Relaxed surfaces of BaBe5 (P6/mmm)

Miller indices refer to the conventional cell with roughly a = 5.0 Å, c = 3.6 Å. A slab's termination, or an adsorbate's site, needn't be the most stable one. Unless it was free, the lattice is the bulk crystal's, which may come from another functional.

A (10-10) slab (8 Ba and 40 Be atoms), relaxed in PBEsol with the first 28 atoms held:
48
Lattice="3.7264 0 0 0 10.1461 0 0 0 33.3736" pbc="T T F"
Be 1.863 0 12.293
Ba 0 2.537 12.293
Be 1.863 5.073 12.293
Ba 0 7.61 12.293
Be 0 0 13.758
Be 0 5.073 13.758
Be 1.863 1.268 14.49
Be 1.863 3.805 14.49
Be 1.863 6.341 14.49
Be 1.863 8.878 14.49
Be 0 2.537 15.222
Be 0 7.61 15.222
Ba 0 0 16.687
Be 1.863 2.537 16.687
Ba 0 5.073 16.687
Be 1.863 7.61 16.687
Be 0 2.537 18.151
Be 0 7.61 18.151
Be 1.863 1.268 18.884
Be 1.863 3.805 18.884
Be 1.863 6.341 18.884
Be 1.863 8.878 18.884
Be 0 0 19.616
Be 0 5.073 19.616
Be 1.863 0 21.08
Ba 0 2.537 21.08
Be 1.863 5.073 21.08
Ba 0 7.61 21.08
Ba 0 7.608 8.271
Be 1.863 2.538 9.153
Be 0 1.455 9.296
Be 0 3.622 9.301
Be 1.863 0.646 10.065
Be 1.863 4.429 10.07
Be 1.863 6.448 10.356
Be 1.863 8.774 10.354
Be 0 5.175 10.777
Be 0 10.044 10.769
Be 0 0.102 22.597
Be 0 4.971 22.605
Be 1.863 1.375 23.018
Be 1.863 3.701 23.02
Be 1.863 5.719 23.309
Be 1.863 9.502 23.303
Be 0 6.528 24.078
Be 0 8.695 24.073
Be 1.863 7.611 24.221
Ba 0 2.535 25.103

A (10-10) slab (4 Ba and 20 Be atoms), relaxed in PBEsol with the first 12 atoms held:
24
Lattice="3.7264 0 0 0 5.0731 0 0 0 31.9092" pbc="T T F"
Be 1.863 0 12.293
Ba 0 2.537 12.293
Be 0 0 13.758
Be 1.863 1.268 14.49
Be 1.863 3.805 14.49
Be 0 2.537 15.222
Ba 0 0 16.687
Be 1.863 2.537 16.687
Be 0 2.537 18.151
Be 1.863 1.268 18.884
Be 1.863 3.805 18.884
Be 0 0 19.616
Ba 0 0 7.624
Be 1.863 2.537 8.566
Be 0 2.537 9.499
Be 1.863 1.096 10.096
Be 1.863 3.977 10.096
Be 0 0 10.783
Be 1.863 0 20.559
Ba 0 2.537 21.517
Be 0 0 24.39
Be 1.863 1.227 24.357
Be 1.863 3.846 24.357
Be 0 2.537 24.561

A (21-30) slab (7 Ba and 35 Be atoms), relaxed in PBEsol with the first 18 atoms held:
42
Lattice="3.7264 0 0 0 13.4221 0 0 0 28.2541" pbc="T T F"
Be 0 11.505 11.775
Be 1.863 3.356 12.051
Be 1.863 10.067 12.051
Be 0 8.628 12.328
Ba 0 5.752 12.882
Be 1.863 12.463 12.882
Be 0 2.876 13.435
Be 1.863 1.438 13.712
Be 1.863 8.149 13.712
Be 0 0 13.989
Be 1.863 3.835 14.542
Ba 0 10.546 14.542
Be 0 7.67 15.096
Be 1.863 6.232 15.372
Be 1.863 12.943 15.372
Be 0 4.794 15.649
Ba 0 1.917 16.203
Be 1.863 8.628 16.203
Be 0 0.965 8.158
Be 1.863 1.99 8.551
Be 0 3.119 8.786
Be 1.863 13.198 8.772
Ba 0 10.059 9.119
Be 1.863 3.931 9.676
Be 0 5.06 9.76
Be 1.863 6.133 10.119
Be 0 7.194 10.488
Be 1.863 11.858 10.806
Ba 0 1.048 11.004
Be 1.863 8.005 11.302
Be 0 12.457 16.521
Be 1.863 4.568 16.794
Be 1.863 11.157 16.938
Be 0 9.664 17.2
Be 1.863 13.138 17.477
Be 0 4.081 17.856
Be 1.863 9.522 18.141
Ba 0 6.864 18.338
Be 1.863 3.45 18.671
Be 1.863 1.352 18.955
Be 0 2.503 19.265
Ba 0 11.945 19.597

A (21-32) slab (9 Ba and 45 Be atoms), relaxed in PBEsol with the first 18 atoms held:
54
Lattice="6.2946 0 0 1.8825 10.6436 0 0 0 26.5438" pbc="T T F"
Ba 3.927 7.864 11.619
Be 7.074 7.864 11.619
Be 5.971 9.92 12.032
Be 1.963 0.305 12.239
Be 6.052 5.627 12.239
Be 6.133 1.333 12.445
Ba 1.883 3.39 12.859
Be 5.03 3.39 12.859
Be 3.927 5.446 13.272
Be 4.008 1.152 13.479
Be 1.802 6.474 13.479
Be 5.971 7.503 13.685
Ba 1.721 9.559 14.098
Be 4.868 9.559 14.098
Be 1.883 0.972 14.512
Be 6.052 2 14.718
Be 3.846 7.322 14.718
Be 3.927 3.028 14.925
Ba 8.083 10.162 7.418
Ba 6.362 6.308 8.151
Be 4.887 9.869 8.316
Be 1.839 1.106 8.72
Be 3.77 8.192 8.749
Be 0.886 2.917 9.145
Be 4.314 4.614 9.285
Be 3.034 6.263 9.316
Be 1.781 8.023 9.809
Ba 4.316 1.779 9.946
Be 2.285 4.378 9.857
Be 6.193 9.162 9.939
Be 4.089 10.239 10.179
Be 0.978 1.297 10.599
Be 6.248 4.258 10.562
Be 1.789 10.031 10.894
Be 1.573 5.996 11.038
Be 4.141 4.811 11.263
Be 3.066 5.357 15.25
Ba 6.055 5.138 15.523
Be 5.516 8.329 15.767
Be 1.946 7.189 15.884
Be 1.402 2.393 16.069
Be 3.372 8.923 16.327
Be 0.422 0.471 16.404
Be 5.678 2.589 16.735
Be 3.145 3.627 16.701
Be 4.108 7.029 16.901
Be 7.668 9.15 16.953
Be 2.549 5.555 17.238
Ba 3.469 0.492 17.366
Be 6.335 7.617 17.587
Be 1.264 3.768 17.702
Be 2.176 7.492 17.973
Be 7.2 5.858 18.352
Ba 4.434 4.863 19.322
